Relaxed structures from a DFT study of interstitial Pt in PtAl2 (Fm-3m)

They can include metastable forms and reference structures, such as a clean host or a free molecule. Learned potentials proposed many of the starting structures, and made any amorphous part.

A periodic cell (Al64Pt33), relaxed in r2SCAN:
97
Lattice="-11.8111 0 0 0 0 -11.8111 0 -11.8111 0" pbc="T T T"
Pt -8.858 -8.857 -11.778
Pt -2.953 -8.858 -11.806
Pt -8.859 -2.953 -11.806
Al -10.393 -10.393 -10.395
Al -7.323 -10.392 -10.394
Al -10.394 -7.324 -10.394
Al -7.323 -7.323 -10.394
Al -4.424 -10.326 -10.328
Al -1.483 -10.327 -10.328
Al -4.424 -7.39 -10.328
Al -1.483 -7.391 -10.328
Al -10.327 -4.423 -10.328
Al -7.391 -4.423 -10.328
Al -4.423 -4.423 -10.331
Al -1.482 -4.423 -10.33
Al -10.326 -1.482 -10.328
Al -7.39 -1.483 -10.328
Al -4.424 -1.483 -10.331
Al -1.482 -1.482 -10.33
Pt -8.857 -11.777 -8.859
Pt -2.954 -11.805 -8.86
Pt -11.777 -8.86 -8.859
Pt -8.859 -8.858 -8.861
Pt -5.94 -8.857 -8.859
Pt -8.858 -5.94 -8.859
Pt -2.953 -5.911 -8.86
Pt -11.805 -2.952 -8.86
Pt -5.912 -2.953 -8.86
Al -4.424 -10.326 -7.391
Al -1.483 -10.327 -7.391
Al -4.423 -7.39 -7.391
Al -1.483 -7.39 -7.392
Al -10.327 -4.423 -7.391
Al -7.391 -4.423 -7.391
Al -4.423 -4.423 -7.389
Al -1.482 -4.423 -7.389
Al -10.326 -1.482 -7.392
Al -7.39 -1.483 -7.391
Al -4.423 -1.483 -7.389
Al -1.483 -1.482 -7.389
Al -10.392 -10.394 -7.324
Al -7.323 -10.393 -7.325
Al -10.394 -7.324 -7.324
Al -7.324 -7.323 -7.324
Pt -8.858 -8.858 -5.941
Pt -2.953 -8.858 -5.913
Pt -5.888 -5.887 -5.889
Pt -0.018 -5.888 -5.89
Pt -8.859 -2.952 -5.913
Pt -2.953 -2.953 -5.904
Pt -5.888 -0.018 -5.889
Pt -0.018 -0.018 -5.89
Al -10.326 -10.327 -4.425
Al -7.39 -10.326 -4.425
Al -4.424 -10.329 -4.424
Al -1.483 -10.329 -4.425
Al -10.327 -7.391 -4.425
Al -7.391 -7.39 -4.425
Al -4.423 -7.387 -4.425
Al -1.482 -7.388 -4.424
Al -10.33 -4.423 -4.425
Al -7.388 -4.423 -4.424
Al -4.422 -4.422 -4.423
Al -1.483 -4.422 -4.423
Al -10.329 -1.482 -4.424
Al -7.388 -1.482 -4.424
Al -4.422 -1.484 -4.423
Al -1.483 -1.483 -4.423
Pt -8.858 -11.805 -2.954
Pt -11.805 -8.859 -2.954
Pt -5.912 -8.858 -2.954
Pt -8.86 -5.912 -2.955
Pt -2.952 -5.904 -2.954
Pt -5.904 -2.953 -2.954
Pt -0.002 -2.953 -2.954
Pt -2.953 -0.002 -2.953
Al -10.326 -10.327 -1.483
Al -7.39 -10.326 -1.484
Al -4.424 -10.329 -1.483
Al -1.482 -10.329 -1.483
Al -10.327 -7.39 -1.484
Al -7.391 -7.389 -1.484
Al -4.423 -7.387 -1.484
Al -1.482 -7.388 -1.484
Al -10.33 -4.423 -1.483
Al -7.388 -4.423 -1.484
Al -4.422 -4.422 -1.485
Al -1.483 -4.422 -1.484
Al -10.329 -1.482 -1.483
Al -7.388 -1.483 -1.483
Al -4.422 -1.484 -1.484
Al -1.483 -1.483 -1.484
Pt -5.888 -5.888 -0.019
Pt -0.018 -5.889 -0.018
Pt -2.953 -2.953 -0.003
Pt -5.889 -0.018 -0.019
Pt -0.018 -0.017 -0.018

A periodic cell (Al64Pt33), relaxed in r2SCAN:
97
Lattice="-11.8111 0 0 0 0 -11.8111 0 -11.8111 0" pbc="T T T"
Pt -5.906 -11.798 -11.8
Pt -8.88 -8.858 -11.789
Pt -2.931 -8.857 -11.788
Pt -5.906 -5.917 -11.8
Al -7.433 -10.454 -10.455
Al -4.378 -10.454 -10.456
Al -7.433 -7.262 -10.455
Al -4.379 -7.261 -10.455
Al -10.394 -10.366 -10.368
Al -1.416 -10.364 -10.366
Al -1.416 -7.351 -10.365
Al -10.394 -7.349 -10.367
Al -10.327 -4.415 -10.328
Al -7.389 -4.407 -10.323
Al -4.423 -4.406 -10.322
Al -1.485 -4.415 -10.328
Al -10.327 -1.49 -10.329
Al -7.389 -1.498 -10.323
Al -4.423 -1.498 -10.322
Al -1.485 -1.489 -10.328
Pt -8.88 -11.788 -8.859
Pt -2.931 -11.787 -8.859
Pt -11.808 -8.858 -8.859
Pt -8.546 -8.858 -8.859
Pt -3.269 -8.858 -8.859
Pt -8.88 -5.928 -8.859
Pt -2.93 -5.928 -8.859
Pt -5.906 -2.952 -8.859
Pt 0 -2.952 -8.859
Al -10.394 -10.366 -7.35
Al -1.416 -10.364 -7.352
Al -1.416 -7.351 -7.352
Al -10.394 -7.349 -7.351
Al -10.327 -4.415 -7.39
Al -7.389 -4.406 -7.396
Al -4.423 -4.406 -7.396
Al -1.485 -4.415 -7.39
Al -10.327 -1.49 -7.39
Al -7.389 -1.498 -7.395
Al -4.423 -1.498 -7.396
Al -1.485 -1.49 -7.39
Al -7.434 -10.454 -7.262
Al -4.378 -10.455 -7.262
Al -7.433 -7.261 -7.263
Al -4.378 -7.261 -7.262
Pt -5.906 -11.798 -5.918
Pt -8.88 -8.858 -5.929
Pt -2.931 -8.858 -5.93
Pt -5.906 -5.917 -5.918
Pt -0.001 -5.874 -5.875
Pt -8.857 -2.952 -5.902
Pt -2.955 -2.952 -5.902
Pt 0 -0.031 -5.875
Al -10.327 -10.327 -4.416
Al -7.389 -10.321 -4.408
Al -4.423 -10.321 -4.407
Al -1.485 -10.327 -4.416
Al -10.327 -7.388 -4.416
Al -7.389 -7.394 -4.408
Al -4.423 -7.395 -4.407
Al -1.485 -7.389 -4.416
Al -10.321 -4.418 -4.42
Al -7.372 -4.431 -4.432
Al -4.439 -4.431 -4.432
Al -1.491 -4.418 -4.42
Al -10.321 -1.486 -4.42
Al -7.372 -1.474 -4.432
Al -4.439 -1.474 -4.432
Al -1.491 -1.486 -4.42
Pt -5.906 -8.858 -2.953
Pt 0 -8.858 -2.954
Pt -8.857 -5.901 -2.953
Pt -2.955 -5.901 -2.954
Pt -5.906 -2.952 -2.953
Pt 0 -2.952 -2.953
Pt -8.857 -0.003 -2.953
Pt -2.955 -0.003 -2.953
Al -10.327 -10.327 -1.491
Al -7.389 -10.321 -1.499
Al -4.423 -10.32 -1.499
Al -1.485 -10.327 -1.491
Al -10.327 -7.389 -1.491
Al -7.389 -7.394 -1.499
Al -4.423 -7.395 -1.5
Al -1.485 -7.389 -1.491
Al -10.321 -4.419 -1.487
Al -7.372 -4.431 -1.475
Al -4.439 -4.431 -1.475
Al -1.491 -4.418 -1.487
Al -10.321 -1.486 -1.487
Al -7.372 -1.474 -1.475
Al -4.439 -1.474 -1.475
Al -1.492 -1.486 -1.487
Pt -0.001 -5.874 -0.032
Pt -8.857 -2.952 -0.005
Pt -2.955 -2.952 -0.004
Pt -0.001 -0.03 -0.032
